Relaxed structures from a DFT study of Al on Ga's site at the threading mixed (a+c) dislocation in GaN (P63mc)

They can include metastable forms and reference structures, such as a clean host or a free molecule. Learned potentials proposed many of the starting structures, and made any amorphous part.

Carriers that the clean core traps (336 Ga and 336 N atoms, charge +2), relaxed in r2SCAN:
672
Lattice="19.2073 -19.3712 2.4399 18.9034 19.3712 -3.2153 0 0 10.3674" pbc="T T T"
N 21.711 9.225 -1.78
N 16.984 11.97 -1.842
N 20.183 11.982 -1.752
N 23.344 12.001 -1.797
N 15.534 14.804 -1.778
N 18.75 14.758 -1.65
N 21.931 14.763 -1.636
Ga 28.026 7.482 -1.513
Ga 13.709 10.092 -1.495
N 17.459 17.553 -1.452
Ga 15.302 7.256 -1.358
Ga 26.45 10.177 -1.381
N 20.629 17.533 -1.434
Ga 16.91 10.093 -1.251
Ga 15.384 12.906 -1.271
Ga 26.572 4.742 -1.158
Ga 24.901 7.444 -1.216
Ga 23.3 10.167 -1.185
Ga 24.945 12.922 -1.19
Ga 18.545 7.34 -1.133
Ga 21.743 7.404 -1.091
Ga 20.12 10.132 -1.143
Ga 18.596 12.887 -1.113
Ga 21.786 12.908 -1.088
Ga 23.461 4.692 -0.958
Ga 17.187 15.678 -0.988
Ga 20.313 4.616 -0.918
Ga 20.376 15.668 -0.935
Ga 35.326 0.971 -0.681
Ga 32.133 1.335 -0.733
Ga 25.357 2.032 -0.718
Ga 19.088 18.443 -0.721
Ga 19.127 1.819 -0.625
Ga 22.266 1.882 -0.644
Ga 27.337 -0.552 -0.437
N 32.613 4.825 -0.371
Ga 24.241 -0.85 -0.345
N 7.073 4.638 -0.266
Ga 12.848 0.528 -0.122
Ga 34.184 3.78 -0.139
N 10.351 4.565 -0.093
Ga 9.878 0.836 0.036
Ga 3.561 0.917 0.048
Ga 6.726 0.909 0.042
N 8.859 7.388 -0.032
Ga 26.322 -3.565 0.063
N 10.529 10.181 0.159
N 31.566 -4.562 0.324
Ga 16.805 -3.803 0.317
Ga 5.437 3.692 0.27
Ga 8.648 3.656 0.344
N 29.508 4.866 0.295
N 12.119 7.302 0.254
Ga 28.079 -6.352 0.435
N 13.724 4.388 0.426
N 27.972 7.494 0.43
Ga 7.203 6.462 0.475
N 13.734 10.138 0.474
Ga 11.924 3.56 0.573
Ga 31.18 4.231 0.638
N 15.331 7.26 0.614
N 26.403 10.195 0.564
N 12.212 -4.768 0.722
Ga 29.842 -3.782 0.657
Ga 10.423 6.396 0.669
N 24.885 7.427 0.73
N 16.921 10.108 0.713
N 15.382 12.941 0.692
Ga 15.407 -6.587 0.831
N 26.578 4.698 0.786
N 18.562 7.324 0.829
N 20.114 10.135 0.813
N 23.277 10.173 0.765
N 18.577 12.911 0.846
N 24.895 12.952 0.759
N 10.65 -7.43 0.877
Ga 31.366 -6.462 0.875
N 17.122 4.492 0.932
Ga 29.59 6.665 0.92
N 21.751 7.382 0.862
Ga 12.086 9.173 0.916
N 21.752 12.931 0.865
N 33.508 -1.713 0.957
N 28.732 2.013 1.017
N 20.35 4.581 1.042
N 23.503 4.635 0.994
Ga 13.674 6.266 1.045
N 17.131 15.71 0.972
N 20.323 15.702 1.021
N 30.471 -1.716 1.09
Ga 28.013 9.3 1.058
Ga 13.721 12.001 1.144
N 7.556 -7.379 1.227
Ga 13.855 -4.058 1.182
N 32.065 1.16 1.21
N 25.493 1.894 1.24
Ga 15.292 9.141 1.222
N 19.025 18.483 1.233
Ga 12.284 -6.577 1.33
N 9.229 -4.662 1.261
Ga 33.182 -3.605 1.295
N 35.32 0.994 1.275
N 19.165 1.776 1.334
N 22.327 1.84 1.312
Ga 26.492 6.549 1.297
Ga 24.877 9.26 1.332
N 16.009 1.629 1.355
Ga 28.177 3.85 1.355
Ga 16.955 6.382 1.416
Ga 18.518 9.188 1.416
Ga 16.952 11.96 1.377
Ga 23.345 11.998 1.437
Ga 15.463 14.768 1.431
Ga 10.694 -9.225 1.494
N 6.164 -4.603 1.491
N 27.455 -0.861 1.533
Ga 20.185 6.449 1.547
Ga 23.361 6.494 1.506
Ga 21.718 9.23 1.453
Ga 20.168 11.974 1.476
N 11.2 -1.985 1.563
N 24.271 -0.916 1.611
Ga 15.589 3.501 1.586
Ga 18.714 14.735 1.572
Ga 21.909 14.747 1.594
N 8.056 -1.847 1.682
N 14.765 -1.373 1.704
N 17.912 -1.064 1.723
N 21.098 -0.966 1.66
Ga 35.144 -0.888 1.713
Ga 18.799 3.646 1.743
Ga 25.113 3.757 1.658
Ga 9.169 -6.497 1.774
Ga 10.835 -3.822 1.846
N 4.893 -1.83 1.757
Ga 32.016 -0.756 1.763
N 12.831 0.564 1.807
Ga 21.98 3.705 1.756
N 34.114 3.79 1.785
Ga 17.42 17.518 1.769
Ga 20.598 17.509 1.792
Ga 27.179 1.052 1.905
N 19.893 -3.752 2.025
N 23.065 -3.705 1.959
N 26.311 -3.672 2.027
N 3.58 0.943 2.004
N 6.748 0.941 1.997
N 9.892 0.882 1.988
Ga 23.961 0.962 2.021
Ga 30.436 1.903 2.022
Ga 33.8 1.926 2.039
N 23.06 -14.726 2.127
Ga 7.771 -3.706 2.13
Ga 17.666 0.823 2.104
Ga 20.8 0.91 2.072
N 19.891 -14.724 2.181
N 21.637 -6.483 2.203
N 24.838 -6.448 2.21
N 5.46 3.72 2.228
N 21.627 -11.978 2.275
N 24.824 -11.97 2.27
N 23.276 -9.217 2.282
N 16.783 -3.887 2.254
Ga 4.638 -3.689 2.252
Ga 28.976 -1.873 2.344
Ga 25.895 -1.773 2.345
Ga 14.653 0.57 2.252
N 8.678 3.698 2.307
N 16.779 -14.661 2.365
N 18.471 -11.971 2.426
N 20.097 -9.246 2.364
N 26.488 -9.21 2.359
N 18.484 -6.54 2.375
N 28.061 -6.46 2.395
Ga 19.563 -1.886 2.439
Ga 22.73 -1.832 2.38
Ga 12.878 -1.405 2.407
Ga 9.705 -1.005 2.386
N 31.061 3.745 2.44
N 7.228 6.489 2.436
Ga 19.599 -18.456 2.509
N 29.593 -3.826 2.522
Ga 16.396 -2.04 2.532
Ga 3.348 -0.924 2.487
Ga 6.52 -0.93 2.451
N 11.956 3.593 2.532
N 16.942 -9.256 2.613
N 10.458 6.426 2.636
Ga 21.47 -15.687 2.719
N 15.339 -11.927 2.732
Ga 21.51 -4.616 2.699
Ga 24.695 -4.567 2.694
Ga 11.56 1.692 2.723
Ga 2.033 1.844 2.727
Ga 5.205 1.85 2.714
Ga 8.38 1.814 2.732
Ga 18.337 -15.68 2.818
N 15.348 -6.562 2.77
N 31.369 -6.375 2.827
Ga 20.061 -12.919 2.937
Ga 23.218 -12.909 2.862
Ga 21.7 -10.15 2.947
Ga 24.87 -10.132 2.938
Ga 23.247 -7.362 2.867
Ga 18.4 -4.684 2.86
Ga 27.902 -4.611 2.94
Ga 32.692 4.65 2.863
N 29.561 6.52 2.852
N 12.113 9.188 2.889
N 13.792 -9.238 3.008
Ga 20.098 -7.407 2.958
Ga 26.434 -7.356 2.955
N 13.735 -3.783 3.002
Ga 7.093 4.611 2.956
N 13.729 6.288 3.022
N 27.978 9.242 2.998
Ga 18.556 -10.162 3.116
Ga 28.08 -10.132 3.082
Ga 10.354 4.522 3.12
N 13.723 12.049 3.115
Ga 16.938 -12.883 3.164
N 12.203 -11.89 3.209
Ga 16.977 -7.438 3.233
Ga 29.681 -7.32 3.232
N 33.097 -3.575 3.243
N 26.452 6.499 3.238
Ga 8.846 7.373 3.186
N 15.312 9.157 3.191
N 12.22 -6.526 3.27
Ga 15.326 -4.722 3.328
N 28.125 3.761 3.308
N 24.855 9.24 3.277
N 16.961 11.986 3.344
Ga 15.422 -10.132 3.44
N 10.638 -9.201 3.436
N 16.977 6.371 3.38
N 18.528 9.191 3.376
N 21.711 9.222 3.405
Ga 10.489 10.18 3.372
N 20.174 11.986 3.432
N 23.341 11.999 3.387
N 15.466 14.829 3.403
Ga 31.327 -4.489 3.468
N 15.531 3.512 3.527
N 20.177 6.428 3.503
N 23.333 6.464 3.454
Ga 12.076 7.28 3.464
N 18.724 14.768 3.534
N 21.922 14.765 3.548
Ga 13.851 -12.754 3.6
N 25.058 3.71 3.597
Ga 29.728 4.743 3.567
Ga 13.847 -7.438 3.667
N 9.107 -6.46 3.717
N 35.075 -0.849 3.667
N 32.034 -0.607 3.686
N 18.759 3.617 3.7
N 21.935 3.663 3.708
Ga 13.753 4.402 3.658
Ga 28.045 7.454 3.677
Ga 13.684 10.132 3.675
N 20.616 17.537 3.749
N 17.425 17.572 3.729
N 10.739 -3.741 3.781
N 27.031 1.009 3.848
N 30.216 1.333 3.818
Ga 15.296 7.269 3.823
Ga 26.454 10.167 3.805
Ga 12.269 -10.088 3.867
Ga 16.9 10.103 3.93
Ga 15.352 12.925 3.905
Ga 12.356 -4.723 3.969
N 20.736 0.859 4.023
N 23.873 0.904 3.971
N 33.814 2.045 3.979
Ga 26.611 4.733 4.021
Ga 18.545 7.344 4.05
Ga 24.909 7.435 3.968
Ga 20.117 10.133 4.04
Ga 23.302 10.164 3.998
Ga 24.944 12.918 3.994
Ga 10.713 -7.406 4.123
N 7.701 -3.657 4.076
Ga 33.428 -1.773 4.148
N 17.613 0.781 4.052
Ga 17.075 4.544 4.144
Ga 21.749 7.397 4.091
Ga 18.583 12.895 4.069
Ga 21.782 12.909 4.096
N 4.579 -3.65 4.203
N 14.612 0.541 4.184
Ga 23.487 4.67 4.223
Ga 17.155 15.693 4.187
Ga 20.365 15.671 4.247
N 22.655 -1.89 4.334
N 25.793 -1.842 4.293
N 28.893 -1.74 4.26
N 12.823 -1.333 4.343
N 9.643 -0.953 4.346
Ga 28.526 2.095 4.323
Ga 20.32 4.615 4.266
N 19.502 -1.944 4.394
N 3.287 -0.883 4.441
N 6.457 -0.883 4.407
Ga 32.156 1.252 4.411
Ga 25.403 1.948 4.432
N 19.608 -18.428 4.466
Ga 7.577 -7.375 4.471
Ga 9.256 -4.686 4.506
N 16.389 -2.121 4.484
Ga 30.268 -0.515 4.479
Ga 35.308 0.949 4.498
Ga 22.272 1.876 4.536
Ga 19.075 18.449 4.462
Ga 15.981 1.703 4.577
Ga 19.126 1.82 4.557
N 21.482 -15.664 4.674
N 21.452 -4.663 4.652
Ga 6.155 -4.617 4.728
N 24.651 -4.608 4.654
N 11.496 1.778 4.681
N 1.977 1.883 4.681
N 5.155 1.891 4.669
N 8.337 1.865 4.689
N 18.327 -15.66 4.767
N 23.228 -12.89 4.817
N 23.232 -7.379 4.823
N 18.32 -4.747 4.806
Ga 11.146 -2.073 4.796
Ga 24.191 -0.872 4.847
Ga 27.274 -0.744 4.751
N 32.533 4.727 4.793
N 20.048 -12.908 4.888
N 21.687 -10.15 4.9
N 24.885 -10.117 4.898
N 20.053 -7.433 4.906
N 26.458 -7.336 4.924
N 27.892 -4.551 4.881
Ga 8.023 -1.881 4.909
Ga 14.733 -1.292 4.941
Ga 17.879 -1.002 4.945
Ga 21.047 -0.925 4.887
N 7.072 4.644 4.918
N 28.109 -10.112 5.049
Ga 4.863 -1.852 4.986
Ga 34.156 3.77 5.021
N 16.892 -12.89 5.106
N 18.516 -10.174 5.062
Ga 12.846 0.53 5.061
N 10.348 4.571 5.091
Ga 18.072 -17.52 5.218
N 16.905 -7.48 5.177
N 29.71 -7.288 5.207
Ga 23.009 -3.671 5.185
Ga 9.876 0.838 5.22
Ga 3.557 0.918 5.232
Ga 6.724 0.911 5.226
N 8.861 7.404 5.154
N 15.206 -4.818 5.266
Ga 19.864 -3.714 5.258
Ga 26.193 -3.609 5.255
N 10.533 10.221 5.345
Ga 19.944 -14.762 5.417
Ga 23.098 -14.752 5.357
N 15.355 -10.18 5.383
Ga 21.628 -6.46 5.436
Ga 24.805 -6.42 5.436
N 31.294 -4.389 5.436
N 12.116 7.313 5.438
N 13.755 -12.883 5.533
Ga 21.656 -11.991 5.508
Ga 24.835 -11.976 5.498
Ga 23.277 -9.21 5.511
Ga 16.797 -3.804 5.502
Ga 29.434 -3.512 5.508
Ga 5.436 3.695 5.454
Ga 8.646 3.66 5.528
N 29.718 4.682 5.528
Ga 16.84 -14.74 5.598
Ga 20.119 -9.243 5.601
Ga 26.475 -9.19 5.588
N 13.77 -7.484 5.607
Ga 18.499 -6.515 5.617
Ga 28.019 -6.374 5.644
N 13.72 4.392 5.607
N 28.02 7.435 5.612
N 13.736 10.142 5.646
Ga 18.516 -12 5.663
Ga 7.206 6.47 5.659
N 26.422 10.173 5.748
N 12.208 -10.145 5.805
Ga 11.922 3.563 5.756
N 15.329 7.262 5.795
Ga 16.983 -9.275 5.859
N 12.208 -4.771 5.907
Ga 31.302 3.711 5.946
Ga 10.422 6.403 5.853
N 24.897 7.425 5.913
N 16.92 10.112 5.896
N 23.282 10.171 5.948
N 24.903 12.944 5.942
N 15.389 12.961 5.877
Ga 15.397 -11.988 5.995
Ga 15.403 -6.59 6.016
Ga 31.283 -6.315 5.988
N 26.608 4.705 5.958
N 18.56 7.327 6.012
N 21.75 7.386 6.043
N 20.115 10.137 5.996
N 18.581 12.915 6.028
N 21.756 12.93 6.048
N 10.648 -7.437 6.062
N 33.439 -1.686 6.129
N 17.12 4.494 6.114
Ga 29.652 6.55 6.054
Ga 12.084 9.183 6.099
N 17.163 15.729 6.148
N 32.016 1.845 6.228
N 20.346 4.585 6.224
N 23.497 4.651 6.169
Ga 13.672 6.269 6.227
Ga 28.035 9.26 6.232
N 20.335 15.705 6.203
Ga 13.848 -9.27 6.252
N 28.567 2.014 6.264
Ga 13.756 11.975 6.321
N 7.555 -7.386 6.413
N 9.227 -4.665 6.446
Ga 13.851 -4.061 6.369
Ga 33.068 -3.61 6.411
N 30.34 -0.464 6.398
N 25.413 1.938 6.381
Ga 15.296 9.138 6.403
N 19.041 18.49 6.415
Ga 12.284 -11.929 6.452
Ga 12.282 -6.582 6.515
N 35.261 1.031 6.468
N 16.004 1.629 6.538
N 19.154 1.777 6.516
N 22.299 1.849 6.492
Ga 26.508 6.547 6.479
Ga 24.884 9.258 6.514
Ga 28.208 3.865 6.559
Ga 16.955 6.383 6.598
Ga 18.519 9.19 6.599
Ga 21.719 9.233 6.635
Ga 16.962 11.961 6.561
Ga 23.349 11.995 6.62
Ga 15.536 14.784 6.625
Ga 10.698 -9.236 6.68
N 6.16 -4.605 6.675
N 11.198 -1.986 6.747
N 27.236 -0.714 6.666
Ga 20.185 6.452 6.73
Ga 23.361 6.503 6.686
Ga 20.171 11.974 6.659
N 21.075 -0.963 6.845
N 24.217 -0.895 6.804
Ga 15.59 3.501 6.771
Ga 25.106 3.785 6.822
Ga 18.735 14.737 6.757
Ga 21.917 14.746 6.777
N 4.888 -1.83 6.941
N 8.053 -1.848 6.866
N 14.761 -1.375 6.888
N 17.902 -1.065 6.907
Ga 35.122 -0.859 6.893
Ga 18.797 3.647 6.925
Ga 21.977 3.713 6.937
Ga 9.168 -6.502 6.958
Ga 10.833 -3.824 7.03
Ga 32.019 -0.845 7.011
N 12.828 0.563 6.991
Ga 30.239 1.363 6.982
N 34.102 3.888 6.981
Ga 17.447 17.529 6.959
Ga 20.608 17.511 6.977
N 23.043 -3.702 7.144
Ga 27.017 1.134 7.124
N 18.016 -17.477 7.174
N 19.883 -3.755 7.211
N 26.236 -3.619 7.214
N 3.573 0.944 7.187
N 6.745 0.941 7.181
N 9.89 0.881 7.172
Ga 23.921 0.982 7.206
Ga 33.776 2.042 7.238
N 23.06 -14.722 7.312
Ga 7.769 -3.707 7.314
Ga 17.66 0.823 7.288
Ga 20.784 0.913 7.255
N 19.885 -14.728 7.367
N 21.636 -6.485 7.388
N 24.838 -6.43 7.396
N 16.778 -3.89 7.44
Ga 4.634 -3.69 7.435
N 29.357 -3.206 7.403
Ga 28.901 -1.355 7.363
Ga 14.65 0.569 7.435
N 5.458 3.721 7.411
N 16.766 -14.677 7.542
N 21.625 -11.978 7.46
N 24.829 -11.954 7.458
N 20.094 -9.25 7.549
N 23.278 -9.212 7.467
Ga 25.85 -1.742 7.538
N 8.676 3.698 7.491
N 18.463 -11.979 7.608
N 26.505 -9.16 7.552
N 18.479 -6.547 7.56
N 28.102 -6.305 7.613
Ga 19.552 -1.888 7.625
Ga 22.705 -1.829 7.566
Ga 12.876 -1.405 7.591
Ga 9.703 -1.006 7.57
Ga 6.517 -0.931 7.635
N 7.229 6.491 7.619
Ga 19.592 -18.46 7.692
Ga 16.391 -2.043 7.717
Ga 3.342 -0.924 7.67
N 11.954 3.591 7.715
N 16.932 -9.271 7.801
N 10.458 6.424 7.819
Ga 21.467 -15.686 7.903
N 15.315 -11.963 7.934
Ga 21.502 -4.618 7.885
Ga 24.684 -4.552 7.885
Ga 11.559 1.691 7.906
Ga 2.027 1.847 7.91
Ga 8.378 1.814 7.916
Ga 5.201 1.85 7.897
Ga 18.327 -15.687 8
Ga 23.221 -12.902 8.046
N 15.345 -6.569 7.954
N 31.391 -6.32 7.981
Ga 18.395 -4.689 8.045
N 30.938 3.675 8.002
N 29.544 6.572 7.993
Ga 20.058 -12.92 8.121
Ga 21.702 -10.148 8.132
Ga 24.884 -10.108 8.122
Ga 20.097 -7.41 8.141
Ga 23.254 -7.356 8.051
Ga 26.468 -7.281 8.136
Ga 27.99 -4.366 8.059
Ga 7.092 4.612 8.139
Ga 32.652 4.692 8.091
N 12.124 9.178 8.071
N 13.788 -9.248 8.19
N 13.734 -3.788 8.188
N 13.732 6.281 8.205
N 27.973 9.259 8.174
Ga 16.93 -12.895 8.348
Ga 18.552 -10.168 8.299
Ga 28.087 -10.109 8.265
Ga 10.353 4.52 8.303
N 13.785 11.983 8.289
N 12.213 -11.907 8.384
Ga 16.971 -7.449 8.418
Ga 29.693 -7.269 8.411
N 33.175 -3.509 8.406
N 26.444 6.513 8.424
Ga 8.846 7.372 8.369
N 15.33 9.134 8.373
N 12.22 -6.532 8.454
Ga 15.324 -4.728 8.513
N 28.059 3.79 8.481
N 24.853 9.246 8.46
Ga 15.407 -10.16 8.623
N 10.646 -9.214 8.62
N 16.982 6.363 8.563
N 23.322 6.48 8.636
Ga 12.078 7.271 8.648
N 18.535 9.185 8.559
Ga 10.496 10.165 8.555
N 30.651 2.318 8.681
N 15.531 3.509 8.711
N 20.175 6.428 8.686
Ga 13.808 -12.865 8.757
Ga 13.845 -7.448 8.85
Ga 31.679 -4.618 8.798
N 35.115 -0.816 8.839
N 25.01 3.757 8.767
Ga 13.754 4.398 8.842
Ga 29.571 4.852 8.752
N 9.111 -6.466 8.9
N 32.078 -0.529 8.884
N 18.757 3.614 8.884
N 21.923 3.668 8.891
N 10.739 -3.744 8.965
N 28.986 -0.389 9.003
Ga 12.272 -10.114 9.05
N 26.943 1.197 9.066
Ga 12.355 -4.729 9.152
N 17.616 0.78 9.237
N 20.737 0.859 9.208
N 23.873 0.928 9.162
N 33.815 2.081 9.206
Ga 10.714 -7.417 9.305
N 7.704 -3.66 9.259
Ga 17.076 4.54 9.33
N 4.585 -3.653 9.386
Ga 33.511 -1.711 9.394
N 14.613 0.54 9.368
Ga 28.625 2.093 9.412
N 22.699 -1.876 9.523
N 25.921 -1.766 9.501
N 12.826 -1.336 9.527
N 9.645 -0.955 9.529
N 19.52 -1.942 9.58
N 3.294 -0.884 9.623
N 6.46 -0.885 9.59
N 19.589 -18.421 9.65
Ga 7.586 -7.389 9.651
Ga 9.258 -4.692 9.689
N 16.396 -2.12 9.668
N 21.484 -4.65 9.839
Ga 30.455 -1.011 9.777
Ga 15.982 1.701 9.762
N 21.478 -15.661 9.857
Ga 6.16 -4.623 9.91
N 24.735 -4.565 9.851
N 11.498 1.775 9.864
N 1.983 1.884 9.863
N 5.158 1.889 9.852
N 8.339 1.862 9.872
N 18.314 -15.646 9.951
N 23.231 -12.884 10
N 23.256 -7.36 10.008
N 18.333 -4.743 9.99
Ga 11.149 -2.076 9.979
N 20.049 -12.902 10.071
N 21.695 -10.141 10.083
N 24.897 -10.102 10.08
N 20.065 -7.424 10.089
N 26.501 -7.292 10.1
N 28.149 -4.404 10.074
Ga 8.026 -1.884 10.092
Ga 14.738 -1.291 10.125
Ga 17.89 -1.002 10.129
Ga 21.069 -0.923 10.07
N 18.522 -10.163 10.244
N 28.116 -10.11 10.23
Ga 4.869 -1.855 10.169
N 16.898 -12.865 10.291
Ga 18.057 -17.505 10.401
N 16.909 -7.477 10.361
N 29.759 -7.295 10.384
Ga 19.881 -3.712 10.441
Ga 23.051 -3.659 10.369
Ga 23.098 -14.749 10.54
N 15.214 -4.815 10.45
Ga 19.941 -14.756 10.599
N 15.351 -10.176 10.565
Ga 21.642 -6.452 10.619
Ga 24.835 -6.396 10.619
N 13.717 -12.882 10.708
Ga 21.659 -11.985 10.691
Ga 24.838 -11.968 10.679
Ga 23.287 -9.199 10.694
Ga 16.842 -14.704 10.791
Ga 18.521 -11.986 10.848
Ga 20.125 -9.235 10.784
Ga 26.489 -9.173 10.765
N 13.774 -7.479 10.79
Ga 18.505 -6.513 10.799
N 12.208 -10.131 10.991
Ga 16.984 -9.274 11.039
Ga 15.381 -11.986 11.157
Ga 13.849 -9.262 11.435
Ga 12.265 -11.91 11.634
N 18.027 -17.464 12.353
